Relaxed structures from a DFT study of CF2 adsorbed on bare Mo(110)

They can include metastable forms and reference structures, such as a clean host or a free molecule. Learned potentials proposed many of the starting structures, and made any amorphous part.

A slab (CF2Mo64), relaxed in r2SCAN+rVV10 with the first 32 atoms held:
67
Lattice="10.8912 0 0 -3.6304 10.2683 0 0 0 24" pbc="T T F"
Mo 0.908 1.284 5
Mo 3.63 1.284 5
Mo 6.353 1.284 5
Mo 9.076 1.284 5
Mo 0 3.851 5
Mo 2.723 3.851 5
Mo 5.446 3.851 5
Mo 8.168 3.851 5
Mo -0.908 6.418 5
Mo 1.815 6.418 5
Mo 4.538 6.418 5
Mo 7.261 6.418 5
Mo -1.815 8.985 5
Mo 0.908 8.985 5
Mo 3.63 8.985 5
Mo 6.353 8.985 5
Mo 0 0 7.223
Mo 2.723 0 7.223
Mo 5.446 0 7.223
Mo 8.168 0 7.223
Mo -0.908 2.567 7.223
Mo 1.815 2.567 7.223
Mo 4.538 2.567 7.223
Mo 7.261 2.567 7.223
Mo -1.815 5.134 7.223
Mo 0.908 5.134 7.223
Mo 3.63 5.134 7.223
Mo 6.353 5.134 7.223
Mo -2.723 7.701 7.223
Mo 0 7.701 7.223
Mo 2.723 7.701 7.223
Mo 5.446 7.701 7.223
Mo 0.911 1.288 9.449
Mo 2.704 3.817 9.4
Mo 4.536 6.415 9.431
Mo 6.376 9.021 9.41
Mo 3.636 1.274 9.455
Mo 6.354 1.286 9.458
Mo 9.071 1.296 9.458
Mo -0.014 3.858 9.467
Mo 5.433 3.853 9.464
Mo 8.143 3.868 9.467
Mo -0.909 6.42 9.473
Mo 1.813 6.407 9.478
Mo 7.252 6.426 9.464
Mo -1.802 8.985 9.455
Mo 0.919 8.982 9.462
Mo 3.64 8.982 9.467
Mo 8.139 0.017 11.593
Mo 10.887 0.001 11.569
Mo 9.977 2.546 11.574
Mo 1.805 2.584 11.564
Mo 4.54 2.56 11.585
Mo 7.25 2.597 11.581
Mo 0.949 5.082 11.598
Mo 3.59 5.086 11.607
Mo 9.005 5.17 11.628
Mo -0.005 7.728 11.623
Mo 2.791 7.68 11.64
Mo 8.114 7.745 11.587
Mo 5.486 7.76 11.617
Mo -0.894 10.238 11.588
Mo 1.83 10.248 11.583
Mo 6.321 5.188 11.662
C 4.524 6.425 12.885
F -0.307 5.999 13.066
F 4.519 6.437 14.243

A slab (CF2Mo64), relaxed in r2SCAN+rVV10 with the first 32 atoms held:
67
Lattice="10.8912 0 0 -3.6304 10.2683 0 0 0 24" pbc="T T F"
Mo 0.908 1.284 5
Mo 3.63 1.284 5
Mo 6.353 1.284 5
Mo 9.076 1.284 5
Mo 0 3.851 5
Mo 2.723 3.851 5
Mo 5.446 3.851 5
Mo 8.168 3.851 5
Mo -0.908 6.418 5
Mo 1.815 6.418 5
Mo 4.538 6.418 5
Mo 7.261 6.418 5
Mo -1.815 8.985 5
Mo 0.908 8.985 5
Mo 3.63 8.985 5
Mo 6.353 8.985 5
Mo 0 0 7.223
Mo 2.723 0 7.223
Mo 5.446 0 7.223
Mo 8.168 0 7.223
Mo -0.908 2.567 7.223
Mo 1.815 2.567 7.223
Mo 4.538 2.567 7.223
Mo 7.261 2.567 7.223
Mo -1.815 5.134 7.223
Mo 0.908 5.134 7.223
Mo 3.63 5.134 7.223
Mo 6.353 5.134 7.223
Mo -2.723 7.701 7.223
Mo 0 7.701 7.223
Mo 2.723 7.701 7.223
Mo 5.446 7.701 7.223
Mo 6.352 1.282 9.446
Mo 8.173 3.847 9.446
Mo -0.907 6.419 9.446
Mo 0.906 8.986 9.445
Mo 0.906 1.284 9.463
Mo 3.631 1.284 9.452
Mo 9.075 1.281 9.459
Mo 2.731 3.844 9.456
Mo 0.002 3.852 9.459
Mo 5.443 3.85 9.454
Mo 1.817 6.414 9.461
Mo 4.529 6.424 9.47
Mo 7.26 6.42 9.454
Mo -1.816 8.984 9.452
Mo 3.635 8.984 9.461
Mo 6.362 8.979 9.456
Mo 5.438 0.01 11.595
Mo 8.158 0.018 11.567
Mo -0.896 2.559 11.588
Mo 1.817 2.566 11.585
Mo 4.547 2.559 11.585
Mo 7.264 2.564 11.592
Mo -1.812 5.132 11.592
Mo 0.887 5.137 11.567
Mo 3.671 5.111 11.627
Mo 6.408 5.095 11.564
Mo -2.712 7.695 11.585
Mo -0.012 7.705 11.595
Mo 5.481 7.671 11.627
Mo -3.628 10.267 11.585
Mo -0.906 10.267 11.586
Mo 2.645 7.756 11.672
C 3.79 6.945 13.183
F 3.569 5.768 13.923
F 4.83 7.547 13.919

A slab (CF2Mo64), relaxed in r2SCAN+rVV10 with the first 32 atoms held:
67
Lattice="10.8912 0 0 -3.6304 10.2683 0 0 0 24" pbc="T T F"
Mo 0.908 1.284 5
Mo 3.63 1.284 5
Mo 6.353 1.284 5
Mo 9.076 1.284 5
Mo 0 3.851 5
Mo 2.723 3.851 5
Mo 5.446 3.851 5
Mo 8.168 3.851 5
Mo -0.908 6.418 5
Mo 1.815 6.418 5
Mo 4.538 6.418 5
Mo 7.261 6.418 5
Mo -1.815 8.985 5
Mo 0.908 8.985 5
Mo 3.63 8.985 5
Mo 6.353 8.985 5
Mo 0 0 7.223
Mo 2.723 0 7.223
Mo 5.446 0 7.223
Mo 8.168 0 7.223
Mo -0.908 2.567 7.223
Mo 1.815 2.567 7.223
Mo 4.538 2.567 7.223
Mo 7.261 2.567 7.223
Mo -1.815 5.134 7.223
Mo 0.908 5.134 7.223
Mo 3.63 5.134 7.223
Mo 6.353 5.134 7.223
Mo -2.723 7.701 7.223
Mo 0 7.701 7.223
Mo 2.723 7.701 7.223
Mo 5.446 7.701 7.223
Mo 0.908 1.284 9.45
Mo -0.003 3.825 9.426
Mo 5.449 3.846 9.445
Mo 8.167 3.848 9.449
Mo 7.258 6.424 9.448
Mo -1.815 8.984 9.446
Mo 3.652 8.984 9.446
Mo 6.367 8.988 9.436
Mo 3.627 1.285 9.45
Mo 6.35 1.282 9.452
Mo 9.073 1.278 9.455
Mo 2.723 3.849 9.467
Mo -0.907 6.41 9.46
Mo 1.814 6.426 9.484
Mo 4.539 6.427 9.477
Mo 0.908 8.991 9.454
Mo 2.72 0.009 11.58
Mo -0.876 2.569 11.57
Mo 1.814 2.571 11.6
Mo 4.528 2.596 11.592
Mo 7.266 2.556 11.586
Mo 3.722 5.048 11.634
Mo -1.814 5.137 11.577
Mo 0.896 5.127 11.638
Mo 6.404 5.082 11.573
Mo 5.479 7.681 11.635
Mo 8.129 7.699 11.581
Mo 1.817 10.253 11.573
Mo 4.539 10.267 11.559
Mo 7.257 10.257 11.584
Mo -0.044 7.738 11.658
Mo 2.678 7.74 11.666
C 1.297 6.7 12.923
F 4.064 6.88 13.089
F 1.484 6.665 14.259

A slab (CF2Mo64), relaxed in rev-vdW-DF2 with the first 32 atoms held:
67
Lattice="10.9054 0 0 -3.6351 10.2817 0 0 0 24.0312" pbc="T T F"
Mo 0.909 1.286 5.007
Mo 3.635 1.286 5.007
Mo 6.361 1.286 5.007
Mo 9.088 1.286 5.007
Mo 0 3.856 5.007
Mo 2.727 3.856 5.007
Mo 5.453 3.856 5.007
Mo 8.179 3.856 5.007
Mo -0.909 6.426 5.007
Mo 1.817 6.426 5.007
Mo 4.544 6.426 5.007
Mo 7.27 6.426 5.007
Mo -1.817 8.997 5.007
Mo 0.909 8.997 5.007
Mo 3.635 8.997 5.007
Mo 6.361 8.997 5.007
Mo 0 0 7.232
Mo 2.727 0 7.232
Mo 5.453 0 7.232
Mo 8.179 0 7.232
Mo -0.909 2.57 7.232
Mo 1.817 2.57 7.232
Mo 4.544 2.57 7.232
Mo 7.27 2.57 7.232
Mo -1.817 5.141 7.232
Mo 0.909 5.141 7.232
Mo 3.635 5.141 7.232
Mo 6.361 5.141 7.232
Mo -2.727 7.711 7.232
Mo 0 7.711 7.232
Mo 2.727 7.711 7.232
Mo 5.453 7.711 7.232
Mo 0.907 1.286 9.472
Mo 3.634 1.286 9.462
Mo 6.36 1.285 9.457
Mo 9.087 1.282 9.468
Mo 2.733 3.849 9.466
Mo 0.002 3.857 9.468
Mo 5.449 3.856 9.464
Mo 8.183 3.852 9.456
Mo -0.909 6.428 9.457
Mo 1.82 6.422 9.471
Mo 4.534 6.433 9.481
Mo 7.269 6.429 9.464
Mo -1.819 8.997 9.462
Mo 0.907 8.997 9.455
Mo 3.639 8.995 9.471
Mo 6.37 8.992 9.466
Mo 5.444 0.011 11.609
Mo 8.17 0.019 11.579
Mo -0.899 2.563 11.6
Mo 1.819 2.571 11.597
Mo 4.553 2.562 11.597
Mo 7.274 2.568 11.605
Mo -1.814 5.138 11.605
Mo 0.888 5.143 11.579
Mo 3.673 5.118 11.638
Mo 6.415 5.103 11.578
Mo -2.716 7.705 11.597
Mo -0.013 7.716 11.609
Mo 5.487 7.683 11.638
Mo -3.635 10.28 11.597
Mo -0.907 10.28 11.598
Mo 2.643 7.77 11.683
C 3.796 6.953 13.194
F 3.551 5.783 13.962
F 4.822 7.577 13.957

A slab (CF2Mo64), relaxed in vdW-DF2 with the first 32 atoms held:
67
Lattice="11.1831 0 0 -3.7277 10.5435 0 0 0 24.6432" pbc="T T F"
Mo 0.932 1.318 5.134
Mo 3.727 1.318 5.134
Mo 6.523 1.318 5.134
Mo 9.319 1.318 5.134
Mo 0 3.954 5.134
Mo 2.796 3.954 5.134
Mo 5.592 3.954 5.134
Mo 8.387 3.954 5.134
Mo -0.932 6.59 5.134
Mo 1.864 6.59 5.134
Mo 4.66 6.59 5.134
Mo 7.456 6.59 5.134
Mo -1.864 9.226 5.134
Mo 0.932 9.226 5.134
Mo 3.727 9.226 5.134
Mo 6.523 9.226 5.134
Mo 0 0 7.417
Mo 2.796 0 7.417
Mo 5.592 0 7.417
Mo 8.387 0 7.417
Mo -0.932 2.636 7.417
Mo 1.864 2.636 7.417
Mo 4.66 2.636 7.417
Mo 7.456 2.636 7.417
Mo -1.864 5.272 7.417
Mo 0.932 5.272 7.417
Mo 3.727 5.272 7.417
Mo 6.523 5.272 7.417
Mo -2.796 7.907 7.417
Mo 0 7.907 7.417
Mo 2.796 7.907 7.417
Mo 5.592 7.907 7.417
Mo 0.93 1.319 9.717
Mo 3.727 1.319 9.707
Mo 6.52 1.318 9.702
Mo 9.318 1.315 9.713
Mo 2.805 3.946 9.712
Mo 0.002 3.955 9.713
Mo 5.588 3.954 9.707
Mo 8.392 3.95 9.7
Mo -0.933 6.592 9.702
Mo 1.867 6.586 9.716
Mo 4.647 6.598 9.729
Mo 7.454 6.592 9.707
Mo -1.865 9.225 9.707
Mo 0.932 9.225 9.7
Mo 3.732 9.224 9.716
Mo 6.533 9.219 9.712
Mo 0.001 0.002 11.895
Mo 5.583 0.009 11.908
Mo 8.382 0.024 11.872
Mo -0.919 2.627 11.898
Mo 1.863 2.634 11.895
Mo 4.664 2.632 11.896
Mo 7.457 2.634 11.902
Mo 3.771 5.235 11.934
Mo 6.58 5.231 11.876
Mo -1.862 5.271 11.902
Mo 0.907 5.269 11.872
Mo -2.791 7.904 11.896
Mo -0.011 7.913 11.908
Mo 5.641 7.88 11.933
Mo -0.928 10.541 11.894
Mo 2.697 7.978 11.992
C 3.835 7.171 13.557
F 3.605 5.968 14.328
F 4.897 7.791 14.323

A slab (CF2Mo64), relaxed in rev-vdW-DF2 with the first 32 atoms held:
67
Lattice="10.9054 0 0 -3.6351 10.2817 0 0 0 24.0312" pbc="T T F"
Mo 0.909 1.286 5.007
Mo 3.635 1.286 5.007
Mo 6.361 1.286 5.007
Mo 9.088 1.286 5.007
Mo 0 3.856 5.007
Mo 2.727 3.856 5.007
Mo 5.453 3.856 5.007
Mo 8.179 3.856 5.007
Mo -0.909 6.426 5.007
Mo 1.817 6.426 5.007
Mo 4.544 6.426 5.007
Mo 7.27 6.426 5.007
Mo -1.817 8.997 5.007
Mo 0.909 8.997 5.007
Mo 3.635 8.997 5.007
Mo 6.361 8.997 5.007
Mo 0 0 7.232
Mo 2.727 0 7.232
Mo 5.453 0 7.232
Mo 8.179 0 7.232
Mo -0.909 2.57 7.232
Mo 1.817 2.57 7.232
Mo 4.544 2.57 7.232
Mo 7.27 2.57 7.232
Mo -1.817 5.141 7.232
Mo 0.909 5.141 7.232
Mo 3.635 5.141 7.232
Mo 6.361 5.141 7.232
Mo -2.727 7.711 7.232
Mo 0 7.711 7.232
Mo 2.727 7.711 7.232
Mo 5.453 7.711 7.232
Mo 2.705 3.822 9.408
Mo 4.542 6.424 9.441
Mo 6.384 9.034 9.416
Mo 0.912 1.289 9.46
Mo 3.641 1.276 9.466
Mo 6.362 1.287 9.47
Mo 9.082 1.298 9.468
Mo -0.016 3.864 9.478
Mo 5.439 3.859 9.475
Mo 8.151 3.875 9.479
Mo -0.909 6.427 9.484
Mo 1.814 6.416 9.489
Mo 7.261 6.434 9.474
Mo -1.803 8.996 9.465
Mo 0.921 8.993 9.474
Mo 3.644 8.993 9.477
Mo 8.153 0.018 11.606
Mo 10.901 0.005 11.581
Mo 1.808 2.584 11.578
Mo 4.544 2.565 11.597
Mo 7.257 2.597 11.597
Mo 9.986 2.552 11.586
Mo 0.952 5.086 11.612
Mo 3.592 5.084 11.618
Mo 9.013 5.18 11.639
Mo -0.01 7.735 11.633
Mo 5.496 7.776 11.627
Mo 8.126 7.754 11.598
Mo -0.895 10.254 11.6
Mo 1.835 10.26 11.598
Mo 6.322 5.196 11.676
Mo 2.795 7.689 11.653
C 4.531 6.434 12.895
F -0.278 5.995 13.108
F 4.522 6.45 14.264

A slab (CF2Mo64), relaxed in vdW-DF2 with the first 32 atoms held:
67
Lattice="11.1831 0 0 -3.7277 10.5435 0 0 0 24.6432" pbc="T T F"
Mo 0.932 1.318 5.134
Mo 3.727 1.318 5.134
Mo 6.523 1.318 5.134
Mo 9.319 1.318 5.134
Mo 0 3.954 5.134
Mo 2.796 3.954 5.134
Mo 5.592 3.954 5.134
Mo 8.387 3.954 5.134
Mo -0.932 6.59 5.134
Mo 1.864 6.59 5.134
Mo 4.66 6.59 5.134
Mo 7.456 6.59 5.134
Mo -1.864 9.226 5.134
Mo 0.932 9.226 5.134
Mo 3.727 9.226 5.134
Mo 6.523 9.226 5.134
Mo 0 0 7.417
Mo 2.796 0 7.417
Mo 5.592 0 7.417
Mo 8.387 0 7.417
Mo -0.932 2.636 7.417
Mo 1.864 2.636 7.417
Mo 4.66 2.636 7.417
Mo 7.456 2.636 7.417
Mo -1.864 5.272 7.417
Mo 0.932 5.272 7.417
Mo 3.727 5.272 7.417
Mo 6.523 5.272 7.417
Mo -2.796 7.907 7.417
Mo 0 7.907 7.417
Mo 2.796 7.907 7.417
Mo 5.592 7.907 7.417
Mo 2.776 3.917 9.645
Mo 0.937 1.322 9.704
Mo 3.733 1.308 9.709
Mo 6.526 1.32 9.714
Mo 9.314 1.333 9.713
Mo -0.016 3.963 9.726
Mo 5.573 3.958 9.72
Mo 8.358 3.975 9.725
Mo -0.931 6.591 9.732
Mo 1.861 6.575 9.739
Mo 4.657 6.587 9.687
Mo 7.443 6.601 9.719
Mo -1.85 9.226 9.709
Mo 0.943 9.222 9.718
Mo 3.739 9.22 9.724
Mo 6.548 9.265 9.658
Mo 8.363 0.016 11.902
Mo 11.177 0.002 11.879
Mo 4.651 2.636 11.891
Mo 10.236 2.609 11.882
Mo 1.856 2.655 11.877
Mo 7.442 2.662 11.894
Mo 1.002 5.192 11.912
Mo 3.686 5.219 11.931
Mo 9.218 5.312 11.941
Mo 2.846 7.91 11.942
Mo -0.011 7.956 11.932
Mo 5.634 7.969 11.94
Mo 8.321 7.958 11.898
Mo -0.912 10.507 11.899
Mo 1.888 10.521 11.897
Mo 6.515 5.309 11.965
C 4.636 6.605 13.204
F -0.275 6.139 13.414
F 4.628 6.622 14.606
